Relaxed point defects in CaHfO3 (Pnma)

Each is one defect in a periodic cell, named by the atoms that it adds and removes. Nearby atoms may have rearranged, and its site needn't be the most stable one. Unless it was free, the lattice is the bulk crystal's, which may come from another functional.

One interstitial He atom (Ca4HeHf4O12), relaxed in r2SCAN with the lattice free:
21
Lattice="-0.0174 0 5.6161 5.7654 -0.0001 -0.0179 -0.0001 8.0021 0" pbc="T T T"
Hf 0.018 0.055 0.004
Ca 3.173 2.042 0.014
Hf 0.018 4.029 0.004
O 0.378 6.043 0.531
He 4.044 6.041 0.758
O 1.729 0.516 1.13
O 1.729 3.569 1.13
O 4.629 0.402 1.711
O 4.628 3.682 1.71
O 2.993 6.043 2.607
Hf 2.889 0.079 2.779
Ca 0.289 2.042 2.771
Hf 2.889 4.005 2.779
Ca 5.52 6.043 2.821
O 2.647 2.042 3.395
O 1.116 4.418 3.91
O 1.115 7.668 3.91
O 4.017 4.365 4.537
O 4.016 7.722 4.537
O 5.565 2.042 5.072
Ca 2.442 6.043 5.127
